Relaxed structures from a DFT study of randomly placed interstitial H atoms in CoSi (P213); 12.0 per 100 lattice sites

They can include metastable forms, forms that only their symmetry keeps from distorting, and reference structures, such as a clean host or a free molecule. Many lattices were held, and may come from another functional. Learned potentials proposed many of the starting structures, and made any amorphous part.

A periodic cell (96 Co, 23 H and 96 Si atoms), relaxed in PBEsol with the lattice free:
215
Lattice="0 -8.8629 -8.8653 -0.0015 -8.8644 8.8668 -13.3001 -0.0011 0.0012" pbc="T T T"
Co -12.678 -8.236 -8.205
Co -8.222 -8.207 -8.207
Co -3.804 -8.215 -8.194
Co -5.102 -10.407 -7.288
Si -10.386 -8.175 -7.344
Si -1.536 -8.164 -7.336
Si -5.964 -8.136 -7.311
H -2.017 -10.859 -6.458
H -6.449 -10.875 -6.438
Co -11.739 -9.509 -5.994
Co -7.301 -9.514 -6
Co -2.878 -9.522 -6.003
Si -12.657 -7.319 -5.988
Si -8.173 -7.339 -5.955
Si -12.583 -11.707 -5.9
Si -3.742 -7.336 -5.946
Si -9.499 -9.605 -5.156
Co -5.998 -11.752 -5.09
Co -10.436 -11.735 -5.08
Co -1.561 -11.728 -5.108
Si -5.107 -9.513 -5.097
Si -0.696 -9.504 -5.092
Co -10.433 -7.302 -5.086
Co -6.001 -7.293 -5.082
Co -1.569 -7.3 -5.092
Si -5.055 -5.173 -5.134
Si -9.573 -5.133 -5.116
Si -0.712 -5.133 -5.121
H -2.44 -13.07 -4.654
H -11.301 -8.652 -4.66
Co -12.671 -12.665 -3.776
Co -8.199 -12.621 -3.759
Co -3.778 -12.645 -3.792
Si -7.338 -10.401 -3.816
Co -12.639 -8.192 -3.787
Co -8.207 -8.232 -3.781
Co -3.774 -8.196 -3.777
Si -11.826 -5.923 -3.821
Co -12.642 -3.785 -3.78
Co -8.22 -3.794 -3.789
Co -3.789 -3.787 -3.782
Si -11.81 -10.448 -3.705
Si -2.9 -10.353 -3.742
Si -7.336 -6.011 -3.704
Si -2.904 -5.951 -3.734
Co -9.493 -14.854 -2.864
Co -0.653 -14.849 -2.86
Si -5.928 -12.671 -2.947
Si -10.452 -12.576 -2.922
Co -9.514 -10.443 -2.867
Co -5.099 -10.409 -2.882
Co -0.675 -10.406 -2.879
Si -10.388 -8.193 -2.914
Si -1.552 -8.162 -2.919
Si -5.93 -8.15 -2.914
Co -9.519 -5.998 -2.865
Co -5.085 -5.984 -2.871
Co -0.652 -6.001 -2.877
Si -10.399 -3.735 -2.912
Si -1.531 -3.747 -2.925
Si -1.485 -12.567 -2.848
Si -5.903 -3.743 -2.85
H -8.652 -13.501 -2.433
H -8.632 -9.106 -2.43
H -6.465 -15.316 -1.987
H -1.998 -15.309 -2.019
H -6.424 -10.864 -2.01
H -10.878 -6.41 -2.018
Co -11.713 -13.958 -1.558
Co -2.879 -13.944 -1.579
Si -3.699 -11.735 -1.624
Co -11.741 -9.517 -1.587
Co -2.876 -9.513 -1.554
Si -12.664 -7.403 -1.589
Si -8.085 -7.279 -1.558
Co -11.747 -5.09 -1.552
Co -7.296 -5.074 -1.56
Co -2.871 -5.071 -1.569
Si -12.573 -2.904 -1.607
Si -8.106 -2.907 -1.602
Si -12.596 -16.212 -1.511
Co -7.291 -13.937 -1.548
Si -12.642 -11.752 -1.538
Co -7.29 -9.523 -1.53
Si -3.737 -7.322 -1.532
Si -3.755 -2.92 -1.533
Si -3.803 -16.179 -1.433
Si -8.23 -11.745 -1.437
Si -0.716 -5.067 -0.775
Co -1.575 -16.145 -0.663
Si -5.105 -13.98 -0.652
Si -0.601 -14.004 -0.658
Co -5.955 -11.752 -0.667
Si -0.71 -9.55 -0.699
Si -5.088 -9.447 -0.703
Co -10.413 -7.32 -0.677
Co -5.99 -7.284 -0.651
Si -5.103 -5.126 -0.701
Si -9.533 -5.02 -0.724
Co -10.45 -2.855 -0.651
Co -1.576 -2.838 -0.663
Co -10.456 -16.165 -0.641
Co -6.024 -16.173 -0.645
Si -9.519 -14.079 -0.617
Co -10.44 -11.753 -0.629
Co -1.561 -11.733 -0.629
Si -9.62 -9.58 -0.63
Co -1.573 -7.296 -0.65
Co -5.999 -2.861 -0.636
Si -5.188 -0.699 -0.64
H -11.304 -13.097 -0.191
H -2.432 -13.09 -0.208
H -4.611 -11.283 0.212
H -9.071 -6.862 0.208
H -0.229 -6.83 0.197
H -9.074 -2.432 0.197
H -0.225 -2.417 0.204
Si -11.837 -10.371 0.627
Co -12.652 -8.189 0.638
Co -8.209 -8.222 0.637
Co -12.644 -3.786 0.634
Co -3.783 -3.762 0.65
Si -2.979 -1.5 0.624
Si -7.321 -1.449 0.638
Si -7.341 -14.833 0.724
Co -12.64 -12.628 0.677
Co -8.204 -12.648 0.673
Co -3.765 -12.636 0.669
Si -7.301 -10.426 0.697
Si -2.835 -10.327 0.726
Co -3.753 -8.203 0.663
Si -2.935 -5.96 0.669
Si -11.687 -5.939 0.674
Si -7.26 -5.917 0.708
Co -8.198 -3.765 0.656
Si -11.716 -1.469 0.698
Si -11.801 -14.905 0.758
Si -2.923 -14.891 0.77
Si -1.613 -3.798 1.445
Co -0.681 -14.844 1.548
Si -5.934 -8.168 1.518
Si -10.48 -8.145 1.548
Si -10.405 -3.75 1.549
Si -5.933 -3.8 1.476
Co -9.524 -14.884 1.586
Co -5.096 -14.849 1.562
Si -10.323 -12.674 1.578
Si -5.981 -12.634 1.565
Si -1.492 -12.578 1.602
Co -9.545 -10.41 1.566
Co -5.08 -10.436 1.56
Co -0.631 -10.413 1.571
Si -1.543 -8.203 1.567
Co -9.499 -5.988 1.554
Co -5.062 -6.001 1.559
Co -0.661 -5.996 1.568
Co -9.501 -1.558 1.552
Co -0.643 -1.578 1.572
H -8.653 -9.064 2.015
H -13.055 -4.632 1.994
H -10.892 -10.874 2.445
Co -7.312 -13.963 2.894
Co -11.748 -13.945 2.857
Co -2.863 -13.948 2.868
Si -12.666 -11.812 2.945
Si -8.18 -11.752 2.899
Si -3.736 -11.781 2.93
Co -11.742 -9.536 2.892
Co -7.304 -9.515 2.861
Co -2.87 -9.532 2.901
Si -12.571 -7.37 2.869
Si -3.749 -7.367 2.895
Si -8.153 -7.28 2.945
Co -11.739 -5.105 2.879
Co -7.304 -5.065 2.86
Co -2.876 -5.093 2.867
Si -8.243 -2.964 2.914
Si -3.83 -2.922 2.894
Si -5.107 -9.561 3.725
Si -0.688 -9.592 3.748
Si -9.551 -5.118 3.742
Si -5.142 -5.144 3.717
Co -10.416 -11.737 3.789
Co -5.998 -11.723 3.786
Co -1.56 -11.749 3.792
Co -10.425 -7.302 3.774
Co -5.979 -7.32 3.756
Co -1.563 -7.306 3.793
Si -0.685 -5.124 3.755
Si -9.582 -9.545 3.852
H -6.856 -13.078 4.23
H -0.207 -6.893 4.667
Si -7.352 -5.959 5.022
Si -11.781 -10.407 5.147
Si -7.363 -10.379 5.111
Si -2.903 -10.439 5.104
Co -12.642 -8.224 5.094
Co -8.227 -8.187 5.086
Co -3.776 -8.223 5.099
Si -2.996 -6.023 5.08
Si -11.69 -5.928 5.14
Si -1.532 -8.279 5.933
Si -6.026 -8.22 5.868
Co -9.523 -10.443 6.02
Co -5.102 -10.437 5.987
Co -0.665 -10.444 5.994
Si -10.41 -8.168 5.964
Co -5.104 -6.032 5.994
H -4.244 -9.088 6.44
Co -11.755 -9.521 7.302
Co -7.312 -9.507 7.285
Co -2.902 -9.515 7.304
Si -8.244 -7.399 7.359
Si -9.589 -9.489 8.127
Si -0.71 -9.489 8.118

A periodic cell (96 Co, 23 H and 96 Si atoms), relaxed in PBEsol with the lattice free:
215
Lattice="4.4305 -8.862 4.4264 13.2986 4.4339 -0.0017 -0.0027 4.4367 13.2931" pbc="T T T"
Co 5.078 0.634 0.648
Si 10.366 2.925 0.617
Co 3.764 -1.555 1.543
Si 7.337 0.613 1.462
Si 2.916 0.678 1.513
Co 8.221 2.855 1.546
Co 12.637 2.886 1.543
Si 11.836 0.639 1.554
H 2.433 -2.022 2.396
H 6.865 2.423 2.412
H 11.281 2.433 2.422
Si 5.122 -2.88 2.842
Co 5.975 -0.651 2.844
Si 9.451 -2.936 2.903
Co 1.551 -0.675 2.863
Co 10.42 -0.666 2.86
Co 14.855 -0.647 2.852
Si 5.05 1.468 2.915
Si 9.491 1.474 2.905
Si 13.915 1.514 2.886
Co 10.407 3.76 2.884
Si 3.789 -5.1 3.633
Si 8.231 -5.183 3.718
Co 2.897 -2.878 3.746
Si 8.15 -0.693 3.72
Co 7.274 -2.87 3.807
Co 11.76 -2.885 3.77
Co 16.162 -2.849 3.772
Si 3.747 -0.651 3.755
Si 12.619 -0.676 3.773
Co 7.291 1.546 3.757
Co 11.726 1.545 3.778
Co 2.84 1.568 3.783
Si 8.201 3.739 3.753
Si 12.622 3.754 3.753
H 6.43 -4.223 4.216
H 10.888 -4.223 4.209
H 15.288 0.207 4.197
H 4.204 -6.856 4.626
Si 5.898 -1.477 5.045
Co 5.082 -8.209 5.07
Si 10.34 -6.023 5.08
Co 5.067 -3.784 5.075
Co 9.533 -3.772 5.077
Co 13.948 -3.798 5.064
Si 14.789 -1.584 5.146
Si 1.558 -1.529 5.095
Si 10.423 -1.531 5.103
Co 0.67 0.668 5.086
Co 5.074 0.689 5.092
Co 9.5 0.65 5.085
Co 13.957 0.677 5.078
Si 5.975 2.899 5.088
Si 10.402 2.874 5.108
Si 6.043 -6.025 5.153
Si 7.267 0.752 5.942
Co 3.763 -5.988 5.992
Co 8.227 -6.007 5.983
Si 7.423 -3.798 5.994
Si 16.181 -3.774 5.963
Si 2.867 -3.671 5.999
Si 11.834 -3.724 6.017
Co 3.784 -1.554 5.987
Co 8.212 -1.556 5.975
Co 12.63 -1.543 5.988
Si 2.923 0.704 5.967
Si 11.76 0.698 5.964
Co 3.792 2.878 5.991
Co 8.206 2.883 5.992
Co 12.636 2.887 5.988
Si 11.691 5.163 5.953
H 4.656 -4.653 6.423
H 9.053 -0.199 6.441
H 13.529 4.243 6.422
H 9.058 4.239 6.456
H 6.859 -1.98 6.837
Si 5.157 -7.362 7.272
Co 5.993 -5.071 7.295
Co 10.435 -5.079 7.271
Si 9.576 -2.893 7.325
Si 14.022 -2.91 7.262
Co 1.569 -0.652 7.298
Co 14.853 -0.659 7.291
Co 5.998 -0.638 7.285
Co 10.405 -0.636 7.312
Si 5.112 1.532 7.35
Si 14.026 1.517 7.274
Co 5.989 3.768 7.309
Co 10.413 3.787 7.31
Si 5.075 -2.86 7.398
Si 0.732 1.608 7.39
Si 9.542 1.588 7.386
Si 8.197 -5.144 8.147
Si 12.595 -0.612 8.117
Si 3.673 -5.065 8.213
Co 2.863 -2.853 8.21
Co 7.311 -2.853 8.206
Co 11.754 -2.868 8.202
Co 16.163 -2.868 8.195
Si 3.744 -0.665 8.162
Co 2.868 1.56 8.224
Co 7.296 1.559 8.202
Co 11.723 1.6 8.213
Si 3.698 3.704 8.246
Si 12.621 3.765 8.169
Co 11.746 6.007 8.19
Si 8.143 -0.669 8.259
Si 8.106 3.73 8.257
H 10.842 4.674 8.656
H 13.084 -2.394 9.066
H 17.516 -2.418 9.081
H 13.089 2.012 9.091
Co 5.077 -3.768 9.512
Co 9.512 -3.768 9.492
Co 13.948 -3.75 9.527
Si 5.9 -1.486 9.508
Si 10.4 -1.529 9.52
Co 5.069 0.672 9.512
Co 9.507 0.656 9.543
Co 13.947 0.668 9.514
Co 9.502 5.099 9.51
Co 13.945 5.076 9.512
Si 6.016 -5.904 9.569
Si 14.87 -1.462 9.569
Si 1.527 2.907 9.579
Si 5.93 2.901 9.565
Si 10.347 2.856 9.615
Si 14.926 2.936 9.557
Si 7.288 -3.771 10.322
Si 11.694 -3.72 10.388
Co 3.799 -1.55 10.435
Co 17.093 -1.552 10.438
Co 12.622 -1.531 10.406
Si 2.931 0.708 10.402
Si 11.75 0.671 10.418
Si 16.209 0.725 10.397
Si 7.25 0.778 10.381
Co 3.769 2.874 10.442
Co 8.198 2.873 10.448
Co 12.624 2.881 10.431
Si 7.325 5.139 10.393
Si 11.745 5.22 10.428
Co 12.656 7.303 10.423
Co 8.205 -1.579 10.451
H 9.071 -4.648 10.87
H 9.059 -0.199 10.888
H 13.528 4.227 10.868
H 6.84 -1.992 11.307
Co 6.012 -5.059 11.74
Co 6 -0.638 11.725
Co 14.877 -0.626 11.727
Co 1.549 3.777 11.739
Co 5.99 3.788 11.72
Co 10.444 3.811 11.724
Co 14.872 3.781 11.728
Si 9.535 5.984 11.74
Si 5.049 -2.95 11.788
Si 9.629 -2.865 11.752
Si 13.965 -2.778 11.804
Co 10.405 -0.641 11.759
Si 5.111 1.546 11.782
Si 14 1.518 11.775
Si 9.555 1.594 11.831
Si 14.016 6.017 11.81
Co 7.305 -2.881 12.634
Co 11.746 -2.86 12.626
Si 3.758 -0.699 12.593
Si 12.619 -0.665 12.596
Si 17.038 -0.669 12.618
Co 2.878 1.562 12.639
Co 7.29 1.583 12.635
Co 11.732 1.574 12.642
Co 16.164 1.571 12.638
Si 3.735 3.739 12.595
Si 8.145 3.761 12.588
Co 7.308 6.008 12.637
Si 12.595 8.191 12.58
Si 8.115 -0.596 12.68
Si 12.653 3.669 12.666
Co 11.755 5.999 12.658
H 10.872 4.662 13.083
H 8.655 -2.438 13.509
Co 5.105 -3.782 13.938
Co 9.516 -3.779 13.934
Co 5.097 0.646 13.938
Co 13.967 0.667 13.939
Si 1.494 2.92 13.914
Co 9.523 5.093 13.942
Co 13.959 5.079 13.946
Si 5.944 -1.532 13.977
Si 10.458 -1.492 13.995
Si 14.837 -1.48 13.971
Co 9.524 0.651 13.976
Si 5.945 2.908 13.966
Si 10.314 2.86 13.965
Si 14.838 2.891 13.981
Si 2.924 0.621 14.731
Si 7.325 -3.774 14.845
Co 3.793 -1.583 14.839
Co 12.661 -1.562 14.822
Si 11.813 0.629 14.762
Si 7.318 0.706 14.807
Si 16.223 0.697 14.799
Co 8.195 2.865 14.847
Co 8.208 -1.572 14.851
Co 12.647 2.85 14.87
H 11.29 2.405 15.726
Si 5.17 -2.931 16.125
Co 14.882 -0.647 16.131
Si 9.562 -2.93 16.197
Co 6.014 -0.667 16.158
Co 10.437 -0.648 16.151
Si 14.008 1.514 16.187
Si 12.673 -0.731 16.985
Co 7.309 -2.878 17.051

A periodic cell (96 Co, 23 H and 96 Si atoms), relaxed in PBEsol with the lattice free:
215
Lattice="-0.0029 -8.8656 -8.867 -0.0015 -8.8671 8.8684 -13.301 -4.4365 -0.0006" pbc="T T T"
Co -12.645 -12.646 -8.209
Si -2.841 -10.349 -8.144
Si -10.388 -12.673 -7.378
Co -5.092 -10.425 -7.306
Co -0.632 -10.43 -7.306
Si -1.521 -8.173 -7.344
H -10.884 -10.884 -6.449
Co -11.736 -13.957 -5.992
Co -7.314 -13.97 -5.971
Si -12.684 -11.861 -5.95
Co -7.293 -9.537 -5.994
Co -2.879 -9.509 -6.013
Si -3.736 -7.334 -5.951
Si -8.15 -11.782 -5.94
Si -3.734 -11.78 -5.949
Si -9.567 -13.925 -5.181
Si -5.114 -14 -5.107
Co -10.444 -11.707 -5.09
Co -5.979 -11.727 -5.063
Co -1.548 -11.75 -5.108
Si -9.447 -9.581 -5.125
Si -5.123 -9.556 -5.123
Si -0.702 -9.574 -5.128
Co -5.986 -7.297 -5.08
Co -1.571 -7.33 -5.094
H -11.281 -8.648 -4.643
H -9.073 -15.71 -4.233
Si -2.926 -10.411 -3.865
Co -12.639 -17.074 -3.784
Si -11.786 -14.84 -3.758
Co -12.649 -12.677 -3.783
Co -8.217 -12.644 -3.782
Co -3.771 -12.649 -3.787
Si -11.864 -10.456 -3.777
Co -12.647 -8.225 -3.806
Co -8.222 -8.205 -3.775
Co -3.777 -8.206 -3.771
Si -2.887 -5.991 -3.764
Si -7.279 -14.761 -3.725
Si -2.907 -14.818 -3.746
Si -7.329 -10.396 -3.743
Si -10.374 -12.679 -2.962
Si -1.502 -12.687 -2.977
Si -10.423 -17.049 -2.891
Co -9.526 -14.861 -2.888
Co -0.646 -14.875 -2.878
Si -5.965 -12.615 -2.919
Co -9.523 -10.433 -2.881
Co -5.07 -10.438 -2.866
Co -0.67 -10.439 -2.885
Si -10.337 -8.157 -2.852
Si -1.521 -8.185 -2.937
Si -6.035 -8.133 -2.946
Co -5.101 -5.995 -2.891
Si -1.51 -3.741 -2.908
Co -5.068 -14.863 -2.85
Co -0.666 -6.009 -2.842
H -4.232 -9.08 -2.457
H -4.224 -4.655 -2.442
H -10.86 -10.881 -2.008
H -1.996 -10.898 -2.027
Co -11.754 -18.391 -1.572
Co -7.306 -18.383 -1.575
Si -12.596 -16.211 -1.554
Si -3.658 -16.143 -1.567
Co -11.723 -13.966 -1.589
Co -7.315 -13.955 -1.556
Co -2.857 -13.943 -1.557
Si -12.644 -11.867 -1.577
Si -3.777 -11.867 -1.587
Co -11.748 -9.522 -1.583
Co -7.298 -9.527 -1.578
Co -2.878 -9.539 -1.563
Si -12.576 -7.31 -1.628
Co -7.287 -5.084 -1.56
Co -2.866 -5.089 -1.554
Si -3.654 -2.868 -1.564
Si -8.221 -16.162 -1.533
Si -8.187 -11.798 -1.535
Si -8.196 -7.309 -1.54
Si -3.751 -7.259 -1.522
Si -9.548 -18.403 -0.679
Si -5.088 -18.383 -0.653
Co -10.432 -16.173 -0.657
Co -5.999 -16.171 -0.671
Si -9.57 -13.992 -0.693
Si -0.687 -13.988 -0.726
Si -5.163 -13.935 -0.728
Co -6.03 -11.733 -0.655
Co -1.579 -11.726 -0.65
Si -9.477 -9.597 -0.682
Si -5.143 -9.557 -0.686
Si -0.592 -9.593 -0.698
Co -5.995 -7.312 -0.659
Co -1.571 -7.317 -0.658
Si -9.559 -5.136 -0.699
Si -0.711 -5.06 -0.728
Co -5.994 -2.868 -0.663
Co -1.547 -2.847 -0.651
Co -1.572 -16.155 -0.639
Co -10.458 -11.732 -0.65
Co -10.432 -7.312 -0.634
Si -5.098 -5.193 -0.631
H -6.874 -17.52 -0.206
H -11.301 -8.662 -0.22
H -6.881 -8.658 -0.21
H -2.418 -8.643 -0.204
H -6.87 -4.231 -0.208
H -4.651 -15.717 0.225
H -4.688 -11.329 0.234
H -0.225 -6.856 0.233
H -4.636 -2.444 0.235
H -0.181 -2.421 0.221
Si -11.807 -19.277 0.589
Si -11.788 -14.811 0.629
Co -12.649 -8.232 0.649
Co -3.786 -8.22 0.644
Co -3.788 -3.78 0.643
Co -12.648 -17.062 0.65
Co -8.192 -17.078 0.661
Co -3.78 -17.061 0.656
Si -7.355 -14.813 0.695
Si -2.845 -14.79 0.716
Co -8.244 -12.665 0.651
Co -3.803 -12.66 0.666
Co -12.657 -12.643 0.681
Si -2.918 -10.408 0.706
Co -8.214 -8.223 0.651
Si -7.349 -6.017 0.747
Si -2.916 -5.958 0.72
Si -11.709 -5.911 0.712
Co -8.201 -3.795 0.67
Si -7.363 -19.328 0.761
Si -7.382 -10.477 0.753
Si -11.728 -10.436 0.781
Co -9.537 -19.319 1.549
Si -10.366 -17.091 1.463
Si -10.387 -12.602 1.545
Si -1.573 -12.642 1.474
Co -0.664 -10.404 1.55
Si -5.944 -17.036 1.632
Co -9.52 -14.873 1.571
Co -5.093 -14.854 1.561
Co -0.623 -14.865 1.57
Si -6.019 -12.651 1.553
Co -9.528 -10.424 1.566
Co -5.108 -10.439 1.57
Si -10.348 -8.155 1.6
Si -5.913 -8.168 1.607
Si -1.513 -8.163 1.644
Co -9.504 -6.004 1.569
Co -5.095 -6 1.577
Co -0.668 -5.981 1.56
Si -1.558 -3.758 1.552
Si -5.931 -3.768 1.658
H -13.089 -17.943 1.996
H -10.858 -15.298 2.429
H -2.004 -10.86 2.464
Co -11.733 -18.371 2.857
Si -8.153 -16.21 2.916
Si -12.679 -16.128 2.946
Co -7.329 -13.965 2.882
Co -2.876 -13.951 2.875
Co -11.738 -13.946 2.877
Si -12.61 -11.761 2.939
Si -8.203 -11.789 2.912
Si -3.833 -11.832 2.936
Co -11.743 -9.5 2.86
Co -7.314 -9.52 2.852
Co -2.895 -9.528 2.888
Si -8.123 -7.36 2.867
Si -12.607 -7.34 2.923
Si -3.736 -7.321 2.923
Co -2.874 -5.092 2.878
Si -5.136 -14.006 3.735
Si -9.577 -9.563 3.736
Si -5.149 -9.569 3.75
Si -0.69 -5.123 3.737
Co -10.421 -16.173 3.781
Si -9.53 -13.956 3.762
Si -0.764 -14.029 3.807
Co -1.559 -11.765 3.769
Co -10.436 -11.73 3.787
Co -6.024 -11.742 3.773
Si -0.674 -9.52 3.79
Co -10.42 -7.296 3.784
Co -5.994 -7.295 3.793
Co -1.559 -7.294 3.795
Si -7.399 -10.373 5.036
Si -11.769 -14.8 5.137
Si -7.37 -14.82 5.102
Co -12.631 -12.634 5.099
Co -8.218 -12.619 5.105
Co -3.767 -12.649 5.093
Si -11.822 -10.371 5.054
Si -2.868 -10.414 5.104
Co -8.229 -8.207 5.088
Co -3.782 -8.229 5.074
Si -10.394 -12.672 5.91
Si -6.021 -12.657 5.865
Si -1.515 -8.168 5.944
Si -6.027 -8.107 5.925
Co -9.523 -14.861 5.991
Co -5.093 -10.453 6.002
Co -9.528 -10.411 5.994
Co -0.665 -10.419 5.991
H -4.229 -9.078 6.403
H -10.875 -10.872 6.849
H -6.45 -10.874 6.854
Co -11.734 -13.958 7.316
Si -12.674 -11.825 7.343
Si -8.276 -11.803 7.335
Co -2.874 -9.514 7.311
Si -0.692 -9.486 8.136
Co -10.437 -11.759 8.207
